Relaxed structures: Fm-3m HfN(100) on Pbcn Mo2C(111)

10 cells of HfN(100) on 2 of Mo2C(111), with [01-3] along [10-1]; the film is strained by +0.6% and −4.2% in the plane and +0.8% along its normal. The learned potential PET-MAD placed the film on the substrate, for up to three pairs of terminations. DFT then relaxed up to 6 Å on each side of the interface, with the rest of the substrate held and the rest of the film rigid, and the same atoms of each slab alone.

The interface (32 C, 60 Hf, 64 Mo and 60 N atoms), relaxed in r2SCAN+rVV10:
216
Lattice="7.0287 0 0 0.6869 13.9699 0 0 0 38.4" pbc="T T F"
Mo 6.858 2.314 7.044
Mo 3.688 9.299 7.044
C 0.022 0.194 7.054
C 3.88 7.178 7.054
Mo 2.11 0.304 7.219
C 5.54 3.854 7.186
Mo 5.968 7.289 7.219
C 2.369 10.839 7.186
Mo 5.05 0.101 7.654
Mo 1.879 7.086 7.654
C 3.545 1.608 7.798
Mo 4.08 5.192 7.821
C 7.402 8.593 7.798
Mo 0.909 12.177 7.821
C 1.997 5.015 7.865
C 5.855 12 7.865
Mo 6.957 5.028 8.195
Mo 3.786 12.013 8.195
Mo 2.075 2.986 8.387
Mo 5.933 9.971 8.387
Mo 4.972 2.689 8.897
Mo 1.802 9.674 8.897
Mo 0.218 0.824 9.218
Mo 4.076 7.809 9.218
Mo 3.099 0.556 9.734
Mo 6.957 7.541 9.734
Mo 2.129 5.606 10.01
Mo 5.987 12.591 10.01
C 1.654 2.014 10.19
C 7.08 5.465 10.208
C 5.512 8.999 10.19
C 3.909 12.45 10.208
Mo 4.988 5.305 10.396
Mo 1.818 12.29 10.396
Mo 0.214 3.433 10.777
Mo 4.072 10.418 10.777
C 5.165 3.28 10.947
C 1.994 10.264 10.947
C 3.583 6.79 10.977
C 7.441 13.775 10.977
Mo 3.092 3.183 11.191
Mo 6.95 10.167 11.191
Mo 5.301 1.25 11.468
Mo 2.13 8.235 11.468
Mo 1.189 0.937 11.955
Mo 5.046 7.922 11.955
Mo 7.214 6.069 12.216
Mo 4.043 13.053 12.216
Mo 3.105 5.774 12.759
Mo 6.957 12.729 12.759
Mo 5.302 3.861 12.97
Mo 2.133 10.831 12.975
C 4.796 0.181 13.211
C 3.228 3.719 13.234
C 7.088 10.678 13.24
C 1.654 7.196 13.268
Mo 1.135 3.598 13.403
Mo 5.006 10.53 13.431
Mo 3.38 1.687 13.705
Mo 7.267 8.671 13.766
C 1.317 1.562 13.947
C 6.739 5.06 14.009
C 5.174 8.515 14.01
C 3.573 12.027 13.967
Mo 6.259 1.351 14.112
Mo 3.079 8.388 14.305
Mo 5.251 6.444 14.502
Mo 2.121 13.463 14.479
Mo 5.001 13.155 15.015
Mo 1.218 6.132 15.081
Mo 3.259 4.356 15.275
Mo 7.26 11.287 15.275
Mo 3.05 10.967 15.668
Mo 6.297 4.025 15.778
Mo 1.422 2.16 15.919
C 6.319 1.963 16.001
Mo 5.494 9.041 16.04
Mo 4.269 1.799 16.311
C 4.762 5.372 16.338
C 3.339 8.931 16.307
C 1.793 12.578 16.307
Mo 1.232 8.781 16.646
Mo 7.186 13.895 16.661
Mo 3.409 6.908 16.844
C 2.76 3.1 17.113
Mo 6.272 6.647 17.062
C 4.995 13.921 17.134
C 6.825 10.26 17.225
C 1.323 6.795 17.291
Mo 5.45 11.91 17.333
Mo 2.205 0.018 17.544
Mo 1.403 4.632 17.604
Mo 4.365 3.984 17.851
Mo 1.412 11.384 17.895
Mo 6.721 2.205 17.98
Mo 3.904 9.979 18.01
Hf 4.593 1.072 19.395
Hf 0.65 6.792 19.569
Hf 1.915 2.552 19.678
Hf 0.914 13.685 19.749
Hf 4.918 8.068 19.771
Hf 6.367 10.836 19.826
N 2.449 0.43 19.856
Hf 3.665 12.272 19.859
N 4.024 3.231 19.99
Hf 6.221 4.047 19.954
N 1.311 4.716 19.971
Hf 3.398 5.419 19.96
Hf 2.098 9.441 20.008
N 6.723 1.843 20.065
N 5.594 6.083 20.146
N 7.011 8.787 20.121
N 4.235 10.146 20.137
N 1.478 11.583 20.076
N 5.796 13.013 20.057
N 2.739 7.409 20.169
N 1.855 2.54 22.102
Hf 2.43 0.446 22.183
N 4.568 1.133 22.204
Hf 6.721 1.822 22.191
Hf 3.996 3.208 22.188
N 6.136 3.933 22.213
Hf 1.255 4.635 22.24
N 3.396 5.314 22.211
N 4.903 8.116 22.221
N 6.429 10.906 22.187
Hf 1.536 11.619 22.24
N 3.691 12.306 22.17
Hf 5.84 13.018 22.228
N 0.966 13.706 22.154
Hf 5.541 6.041 22.304
N 0.641 6.719 22.264
Hf 2.775 7.411 22.326
Hf 7.024 8.79 22.304
N 2.142 9.511 22.252
Hf 4.298 10.201 22.267
N 2.433 0.439 24.502
Hf 4.571 1.131 24.52
N 6.713 1.828 24.523
Hf 1.831 2.521 24.499
N 3.972 3.219 24.52
Hf 6.12 3.914 24.507
N 1.231 4.622 24.533
Hf 3.376 5.315 24.512
Hf 4.914 8.116 24.544
Hf 2.165 9.52 24.53
Hf 6.445 10.923 24.527
N 1.562 11.617 24.536
Hf 3.707 12.322 24.506
N 5.856 13.018 24.542
Hf 0.972 13.716 24.506
N 5.523 6.019 24.582
Hf 0.627 6.716 24.552
N 2.763 7.417 24.595
N 7.056 8.819 24.576
N 4.308 10.219 24.558
Hf 2.427 0.435 26.811
N 4.569 1.134 26.811
Hf 6.712 1.832 26.811
N 1.827 2.531 26.811
Hf 3.97 3.229 26.811
N 6.113 3.928 26.811
Hf 1.227 4.626 26.811
N 3.37 5.325 26.811
Hf 5.513 6.024 26.811
N 0.627 6.722 26.811
Hf 2.77 7.42 26.811
N 4.913 8.119 26.811
Hf 7.056 8.817 26.811
N 2.17 9.516 26.811
Hf 4.313 10.214 26.811
N 6.456 10.913 26.811
Hf 1.57 11.611 26.811
N 3.713 12.31 26.811
Hf 5.856 13.008 26.811
N 0.971 13.707 26.811
N 2.428 0.434 29.088
Hf 4.569 1.133 29.075
N 6.714 1.831 29.088
Hf 1.827 2.53 29.075
N 3.971 3.228 29.088
Hf 6.113 3.927 29.075
N 1.228 4.625 29.088
Hf 3.37 5.324 29.075
N 5.514 6.022 29.088
Hf 0.627 6.721 29.075
N 2.771 7.419 29.088
Hf 4.913 8.118 29.075
N 7.057 8.816 29.088
Hf 2.17 9.515 29.075
N 4.314 10.213 29.088
Hf 6.456 10.912 29.075
N 1.572 11.61 29.088
Hf 3.713 12.309 29.075
N 5.857 13.007 29.088
Hf 0.971 13.706 29.075
Hf 2.428 0.435 31.247
Hf 6.714 1.832 31.247
Hf 3.971 3.229 31.247
Hf 1.229 4.626 31.247
Hf 5.514 6.023 31.247
Hf 2.772 7.42 31.247
Hf 7.058 8.817 31.247
Hf 4.315 10.214 31.247
Hf 1.572 11.611 31.247
Hf 5.858 13.008 31.247
N 4.571 1.133 31.467
N 1.828 2.53 31.467
N 6.114 3.927 31.467
N 3.371 5.324 31.467
N 0.628 6.721 31.467
N 4.915 8.118 31.467
N 2.172 9.515 31.467
N 6.458 10.912 31.467
N 3.715 12.309 31.467
N 0.972 13.706 31.467

The strained slab of Fm-3m HfN(100) alone (60 Hf and 60 N atoms), relaxed in r2SCAN+rVV10:
120
Lattice="7.0287 0 0 0.6869 13.9699 0 0 0 25.6" pbc="T T F"
N 2.568 0.526 7.044
N 6.854 1.923 7.044
N 4.111 3.32 7.044
N 1.368 4.717 7.044
N 5.654 6.114 7.044
N 2.911 7.511 7.044
N 7.197 8.908 7.044
N 4.454 10.305 7.044
N 1.712 11.702 7.044
N 5.997 13.099 7.044
Hf 4.711 1.225 7.223
Hf 1.968 2.622 7.223
Hf 6.254 4.019 7.223
Hf 3.511 5.416 7.223
Hf 0.768 6.813 7.223
Hf 5.054 8.21 7.223
Hf 2.311 9.607 7.223
Hf 6.597 11.004 7.223
Hf 3.854 12.401 7.223
Hf 1.112 13.798 7.223
N 4.711 1.225 9.33
N 1.968 2.622 9.33
N 6.254 4.019 9.33
N 3.511 5.416 9.33
N 0.768 6.813 9.33
N 5.054 8.21 9.33
N 2.311 9.607 9.33
N 6.597 11.004 9.33
N 3.854 12.401 9.33
N 1.112 13.798 9.33
Hf 2.568 0.527 9.442
Hf 6.854 1.924 9.442
Hf 4.111 3.321 9.442
Hf 1.368 4.718 9.442
Hf 5.654 6.115 9.442
Hf 2.911 7.512 9.442
Hf 7.197 8.909 9.442
Hf 4.454 10.306 9.442
Hf 1.711 11.703 9.442
Hf 5.997 13.1 9.442
Hf 4.711 1.226 11.602
Hf 1.968 2.622 11.602
Hf 6.254 4.019 11.602
Hf 3.511 5.417 11.602
Hf 0.768 6.814 11.602
Hf 5.054 8.21 11.602
Hf 2.312 9.607 11.602
Hf 6.597 11.004 11.602
Hf 3.855 12.401 11.602
Hf 1.112 13.798 11.602
N 2.568 0.527 11.722
N 6.854 1.924 11.722
N 4.111 3.321 11.722
N 1.368 4.718 11.722
N 5.654 6.115 11.722
N 2.911 7.512 11.722
N 7.197 8.909 11.722
N 4.454 10.306 11.722
N 1.712 11.703 11.722
N 5.998 13.1 11.722
Hf 2.568 0.527 13.931
N 4.711 1.226 13.931
Hf 6.854 1.924 13.931
N 1.968 2.623 13.931
Hf 4.111 3.321 13.931
N 6.254 4.02 13.931
Hf 1.368 4.718 13.931
N 3.511 5.417 13.931
Hf 5.654 6.115 13.931
N 0.768 6.814 13.931
Hf 2.911 7.512 13.931
N 5.054 8.21 13.931
Hf 7.197 8.909 13.931
N 2.312 9.607 13.931
Hf 4.455 10.306 13.931
N 6.597 11.005 13.931
Hf 1.712 11.703 13.931
N 3.855 12.402 13.931
Hf 5.998 13.1 13.931
N 1.112 13.799 13.931
N 2.569 0.526 16.208
Hf 4.711 1.224 16.195
N 6.855 1.923 16.208
Hf 1.968 2.622 16.195
N 4.112 3.32 16.208
Hf 6.254 4.018 16.195
N 1.369 4.717 16.208
Hf 3.511 5.415 16.195
N 5.655 6.114 16.208
Hf 0.768 6.812 16.195
N 2.913 7.511 16.208
Hf 5.054 8.21 16.195
N 7.199 8.908 16.208
Hf 2.312 9.607 16.195
N 4.456 10.305 16.208
Hf 6.597 11.004 16.195
N 1.713 11.702 16.208
Hf 3.855 12.4 16.195
N 5.999 13.099 16.208
Hf 1.112 13.797 16.195
Hf 2.57 0.527 18.367
Hf 6.856 1.924 18.367
Hf 4.113 3.321 18.367
Hf 1.37 4.718 18.367
Hf 5.656 6.115 18.367
Hf 2.913 7.512 18.367
Hf 7.199 8.909 18.367
Hf 4.456 10.306 18.367
Hf 1.713 11.703 18.367
Hf 5.999 13.1 18.367
N 4.712 1.225 18.587
N 1.97 2.622 18.587
N 6.255 4.019 18.587
N 3.513 5.416 18.587
N 0.77 6.813 18.587
N 5.056 8.21 18.587
N 2.313 9.607 18.587
N 6.599 11.004 18.587
N 3.856 12.401 18.587
N 1.113 13.798 18.587

The interface (32 C, 60 Hf, 64 Mo and 60 N atoms), relaxed in r2SCAN+rVV10:
216
Lattice="7.0287 0 0 0.6869 13.9699 0 0 0 38.4" pbc="T T F"
Mo 4.126 2.591 6.864
Mo 0.956 9.576 6.864
Mo 6.884 2.232 7.383
Mo 3.713 9.217 7.383
C 0.075 0.135 7.47
C 5.553 3.864 7.485
C 3.933 7.12 7.47
C 2.382 10.849 7.485
Mo 2.105 0.344 7.606
Mo 5.963 7.329 7.606
Mo 5.081 0.103 7.997
Mo 1.91 7.088 7.997
Mo 4.033 5.161 8.188
Mo 0.862 12.146 8.188
C 1.956 5.043 8.257
C 5.814 12.028 8.257
C 3.573 1.562 8.438
C 7.431 8.547 8.438
Mo 6.942 4.963 8.586
Mo 3.771 11.948 8.586
Mo 2.062 3.029 8.797
Mo 5.92 10.014 8.797
Mo 5.081 2.704 9.401
Mo 1.91 9.69 9.401
Mo 0.227 0.842 9.637
Mo 4.085 7.827 9.637
Mo 3.088 0.539 10.183
Mo 6.946 7.524 10.183
Mo 2.13 5.603 10.419
Mo 5.988 12.588 10.419
C 1.654 2.018 10.623
C 7.081 5.456 10.619
C 5.512 9.003 10.623
C 3.91 12.44 10.619
Mo 4.995 5.32 10.817
Mo 1.825 12.305 10.817
Mo 0.213 3.439 11.195
Mo 4.071 10.425 11.195
C 5.162 3.301 11.415
C 3.578 6.792 11.397
C 1.991 10.286 11.415
C 7.436 13.777 11.397
Mo 3.083 3.185 11.625
Mo 6.941 10.17 11.625
Mo 5.297 1.244 11.892
Mo 2.127 8.229 11.892
Mo 1.189 0.937 12.386
Mo 5.046 7.922 12.386
Mo 7.214 6.069 12.647
Mo 4.043 13.053 12.647
Mo 3.112 5.766 13.16
Mo 6.967 12.763 13.177
Mo 5.302 3.834 13.412
Mo 2.15 10.821 13.418
C 3.206 3.685 13.643
C 1.658 7.189 13.638
C 7.077 10.703 13.644
C 4.825 0.208 13.682
Mo 4.98 10.55 13.848
Mo 1.131 3.535 13.865
Mo 7.249 8.67 14.113
Mo 3.403 1.677 14.208
C 6.754 4.994 14.404
C 5.171 8.54 14.399
C 3.579 12.016 14.443
C 1.312 1.526 14.491
Mo 3.068 8.413 14.611
Mo 6.246 1.385 14.741
Mo 5.306 6.478 14.809
Mo 2.098 13.416 14.923
Mo 1.141 6.176 15.421
Mo 5.031 13.155 15.497
Mo 3.379 4.288 15.656
Mo 7.092 11.306 15.654
Mo 6.335 3.965 16.19
Mo 3.2 10.977 16.242
Mo 5.234 9.039 16.403
Mo 1.49 2.007 16.517
C 4.848 5.507 16.509
C 1.59 12.361 16.633
Mo 1.163 8.741 16.713
C 3.219 8.94 16.761
Mo 4.387 1.807 16.924
C 6.468 1.95 16.873
Mo 3.359 6.927 17.128
Mo 7.198 13.852 17.233
Mo 1.501 4.697 17.545
Mo 6.27 6.718 17.497
C 6.588 10.016 17.514
C 2.961 3.214 17.644
C 1.331 6.835 17.603
C 5.047 13.818 17.596
Mo 5.383 11.69 17.901
Mo 2.925 13.402 17.869
Mo 1.257 10.934 18.107
Mo 4.609 4.437 18.192
Hf 1.774 8.209 19.619
Hf 1.411 1.317 19.835
Hf 6.03 9.637 19.811
Hf 4.4 6.863 19.936
Hf 4.858 13.924 19.89
Hf 7.181 5.463 20.047
Hf 3.335 11.081 19.951
Hf 5.651 2.67 20.116
Hf 2.811 4.064 20.128
N 6.607 7.575 20.059
Hf 7.605 12.563 20.099
N 6.308 0.641 20.175
N 0.706 3.331 20.242
N 3.868 8.97 20.191
N 1.138 10.334 20.181
N 5.464 11.803 20.158
N 2.745 13.238 20.18
N 3.474 1.968 20.314
N 4.993 4.767 20.275
N 2.266 6.22 20.345
N 7.183 5.483 22.349
N 4.461 6.888 22.339
N 6.014 9.672 22.289
Hf 1.134 10.354 22.33
N 3.279 11.079 22.313
N 7.571 12.465 22.344
N 4.829 13.863 22.349
Hf 6.271 0.592 22.447
N 1.368 1.29 22.363
N 5.638 2.691 22.37
Hf 0.758 3.386 22.45
N 2.893 4.086 22.396
Hf 5.032 4.794 22.408
Hf 2.313 6.212 22.44
Hf 6.608 7.59 22.386
N 1.713 8.289 22.375
Hf 3.857 8.971 22.38
Hf 5.416 11.762 22.357
Hf 2.699 13.183 22.389
Hf 3.497 1.969 22.454
N 6.263 0.592 24.721
Hf 1.374 1.285 24.687
N 3.514 1.989 24.735
Hf 5.658 2.686 24.67
N 0.77 3.387 24.733
Hf 2.905 4.09 24.686
N 5.053 4.789 24.71
Hf 7.197 5.496 24.67
N 2.313 6.191 24.734
Hf 4.46 6.899 24.674
N 6.607 7.589 24.69
Hf 1.72 8.284 24.683
N 3.864 8.983 24.698
Hf 6.007 9.674 24.662
N 1.122 10.371 24.673
Hf 3.268 11.068 24.663
N 5.404 11.764 24.674
Hf 7.549 12.464 24.651
N 2.663 13.162 24.688
Hf 4.805 13.856 24.678
Hf 6.259 0.595 26.966
N 1.373 1.293 26.966
Hf 3.516 1.992 26.966
N 5.659 2.69 26.966
Hf 0.773 3.389 26.966
N 2.916 4.087 26.966
Hf 5.059 4.786 26.966
N 7.202 5.484 26.966
Hf 2.316 6.183 26.966
N 4.459 6.881 26.966
Hf 6.602 7.58 26.966
N 1.717 8.278 26.966
Hf 3.86 8.977 26.966
N 6.003 9.675 26.966
Hf 1.117 10.374 26.966
N 3.26 11.072 26.966
Hf 5.403 11.771 26.966
N 7.546 12.469 26.966
Hf 2.66 13.168 26.966
N 4.803 13.866 26.966
N 6.26 0.594 29.243
Hf 1.373 1.292 29.23
N 3.517 1.991 29.243
Hf 5.659 2.689 29.23
N 0.775 3.388 29.243
Hf 2.916 4.086 29.23
N 5.061 4.785 29.243
Hf 7.202 5.483 29.23
N 2.318 6.182 29.243
Hf 4.459 6.88 29.23
N 6.604 7.579 29.243
Hf 1.717 8.277 29.23
N 3.861 8.976 29.243
Hf 6.003 9.674 29.23
N 1.118 10.373 29.243
Hf 3.26 11.071 29.23
N 5.404 11.77 29.243
Hf 7.546 12.468 29.23
N 2.661 13.167 29.243
Hf 4.803 13.865 29.23
Hf 6.261 0.595 31.402
Hf 3.518 1.992 31.402
Hf 0.775 3.389 31.402
Hf 5.061 4.786 31.402
Hf 2.318 6.183 31.402
Hf 6.604 7.58 31.402
Hf 3.861 8.977 31.402
Hf 1.119 10.374 31.402
Hf 5.405 11.771 31.402
Hf 2.662 13.168 31.402
N 1.375 1.293 31.622
N 5.661 2.69 31.622
N 2.918 4.087 31.622
N 7.204 5.484 31.622
N 4.461 6.881 31.622
N 1.718 8.278 31.622
N 6.004 9.675 31.622
N 3.261 11.072 31.622
N 7.547 12.469 31.622
N 4.804 13.866 31.622

The interface (32 C, 60 Hf, 64 Mo and 60 N atoms), relaxed in r2SCAN+rVV10:
216
Lattice="7.0287 0 0 0.6869 13.9699 0 0 0 38.4" pbc="T T F"
Mo 1.798 4.07 6.892
Mo 5.656 11.055 6.892
Mo 3.946 2.787 7.178
Mo 0.775 9.771 7.178
Mo 6.997 2.372 7.646
Mo 3.826 9.357 7.646
C 0.052 0.264 7.774
C 5.523 3.855 7.79
C 3.91 7.248 7.774
C 2.352 10.84 7.79
Mo 2.095 0.374 7.938
Mo 5.953 7.359 7.938
Mo 5.077 0.156 8.312
Mo 1.906 7.141 8.312
Mo 4.085 5.262 8.465
Mo 0.914 12.247 8.465
C 1.955 5.098 8.633
C 5.812 12.083 8.633
C 3.582 1.587 8.733
C 7.439 8.572 8.733
Mo 6.87 5.016 8.897
Mo 3.7 12.001 8.897
Mo 2.105 3.032 9.239
Mo 5.963 10.017 9.239
Mo 5.071 2.724 9.717
Mo 1.901 9.709 9.717
Mo 0.206 0.863 9.971
Mo 4.064 7.848 9.971
Mo 3.1 0.551 10.508
Mo 6.958 7.536 10.508
Mo 2.132 5.628 10.711
Mo 5.99 12.613 10.711
C 7.083 5.464 10.949
C 3.912 12.449 10.949
C 1.637 1.989 11.005
C 5.495 8.974 11.005
Mo 4.997 5.326 11.141
Mo 1.826 12.311 11.141
Mo 0.208 3.455 11.541
Mo 4.066 10.44 11.541
C 5.16 3.302 11.735
C 3.581 6.793 11.724
C 1.99 10.287 11.735
C 7.438 13.778 11.724
Mo 3.09 3.176 11.974
Mo 6.948 10.161 11.974
Mo 5.285 1.235 12.206
Mo 2.114 8.22 12.206
Mo 1.189 0.937 12.721
Mo 5.046 7.922 12.721
Mo 7.225 6.051 12.992
Mo 4.033 13.062 12.991
Mo 3.11 5.749 13.478
Mo 6.952 12.757 13.484
Mo 2.121 10.816 13.743
Mo 5.333 3.826 13.751
C 4.831 0.233 13.981
C 3.226 3.705 14.002
C 1.671 7.201 13.963
C 7.051 10.694 13.979
Mo 1.138 3.524 14.211
Mo 4.962 10.561 14.182
Mo 3.398 1.681 14.535
Mo 7.257 8.678 14.511
C 5.163 8.505 14.714
C 3.519 12.027 14.748
C 1.295 1.508 14.819
C 6.768 4.972 14.784
Mo 3.087 8.433 14.953
Mo 6.218 1.393 15.102
Mo 5.314 6.416 15.194
Mo 2.013 13.385 15.277
Mo 1.196 6.189 15.715
Mo 5.012 13.135 15.732
Mo 3.516 4.305 16.003
Mo 7.181 11.257 16.004
Mo 3.063 10.959 16.524
Mo 6.407 4.041 16.634
Mo 5.347 9.005 16.706
Mo 1.439 1.983 16.83
Mo 4.263 1.731 17.099
C 3.307 8.988 17.127
C 1.522 12.305 17.116
C 4.925 5.393 17.157
Mo 1.229 8.827 17.157
C 6.369 2.007 17.296
Mo 3.482 6.924 17.277
Mo 7.148 13.848 17.585
C 1.46 6.854 17.697
C 2.953 3.165 17.767
C 6.825 10.126 17.814
Mo 3.058 13.466 17.809
C 5.08 13.688 17.812
Mo 6.405 6.641 17.895
Mo 5.265 11.456 17.905
Mo 1.762 4.797 17.978
Hf 0.671 11.612 19.429
Hf 5.727 1.962 19.692
Hf 6.102 8.956 19.712
Hf 3.345 10.262 19.653
Hf 4.457 6.1 19.887
Hf 1.75 7.462 19.86
Hf 2.978 3.244 19.986
Hf 4.934 13.191 20.032
N 7.059 13.801 20.043
Hf 1.398 0.558 20.11
Hf 7.131 4.65 20.103
N 2.292 5.341 20.144
N 6.611 6.838 20.11
N 5.478 11.049 20.107
N 2.716 12.381 20.075
N 0.753 2.578 20.236
N 5.051 3.967 20.188
N 3.909 8.243 20.202
N 1.234 9.617 20.182
N 3.642 1.262 20.309
N 1.435 0.503 22.337
N 2.95 3.314 22.339
N 7.235 4.72 22.336
Hf 2.358 5.413 22.34
N 4.488 6.106 22.276
Hf 6.634 6.838 22.316
N 1.763 7.505 22.275
Hf 3.917 8.221 22.325
N 6.068 8.915 22.264
Hf 1.186 9.614 22.316
N 3.33 10.307 22.288
Hf 5.476 10.995 22.29
N 0.583 11.705 22.316
Hf 2.711 12.365 22.313
N 4.864 13.089 22.311
Hf 3.588 1.224 22.417
N 5.715 1.908 22.351
Hf 0.811 2.612 22.419
Hf 5.086 3.992 22.405
Hf 7.007 13.782 22.369
Hf 1.426 0.511 24.614
Hf 2.972 3.319 24.636
Hf 7.249 4.717 24.613
N 2.37 5.418 24.646
Hf 4.513 6.125 24.624
N 6.658 6.816 24.63
Hf 1.773 7.519 24.618
Hf 6.063 8.91 24.621
N 1.179 9.607 24.65
Hf 3.321 10.296 24.625
N 5.462 10.994 24.623
Hf 7.601 11.685 24.632
N 2.711 12.384 24.642
Hf 4.863 13.082 24.608
N 3.577 1.217 24.701
Hf 5.712 1.918 24.652
N 0.821 2.615 24.697
N 5.112 4.021 24.683
N 3.918 8.212 24.657
N 7.002 13.785 24.651
N 1.43 0.523 26.921
Hf 3.573 1.221 26.921
N 5.716 1.92 26.921
Hf 0.83 2.618 26.921
N 2.973 3.317 26.921
Hf 5.116 4.015 26.921
N 7.259 4.714 26.921
Hf 2.373 5.412 26.921
N 4.516 6.111 26.921
Hf 6.659 6.809 26.921
N 1.773 7.508 26.921
Hf 3.916 8.206 26.921
N 6.059 8.905 26.921
Hf 1.173 9.603 26.921
N 3.317 10.302 26.921
Hf 5.46 11 26.921
N 7.602 11.699 26.921
Hf 2.717 12.397 26.921
N 4.86 13.096 26.921
Hf 7.003 13.794 26.921
Hf 1.43 0.522 29.185
N 3.574 1.22 29.198
Hf 5.716 1.919 29.185
N 0.831 2.617 29.198
Hf 2.973 3.316 29.185
N 5.117 4.014 29.198
Hf 7.259 4.713 29.185
N 2.374 5.411 29.198
Hf 4.516 6.11 29.185
N 6.66 6.808 29.198
Hf 1.773 7.507 29.185
N 3.918 8.205 29.198
Hf 6.059 8.904 29.185
N 1.175 9.602 29.198
Hf 3.317 10.301 29.185
N 5.461 10.999 29.198
Hf 7.602 11.698 29.185
N 2.718 12.396 29.198
Hf 4.86 13.095 29.185
N 7.004 13.793 29.198
Hf 3.575 1.221 31.357
Hf 0.832 2.618 31.357
Hf 5.118 4.015 31.357
Hf 2.375 5.412 31.357
Hf 6.661 6.809 31.357
Hf 3.918 8.206 31.357
Hf 1.175 9.603 31.357
Hf 5.461 11 31.357
Hf 2.718 12.397 31.357
Hf 7.004 13.794 31.357
N 1.431 0.522 31.577
N 5.717 1.919 31.577
N 2.975 3.316 31.577
N 0.232 4.713 31.577
N 4.518 6.11 31.577
N 1.775 7.507 31.577
N 6.061 8.904 31.577
N 3.318 10.301 31.577
N 0.575 11.698 31.577
N 4.861 13.095 31.577
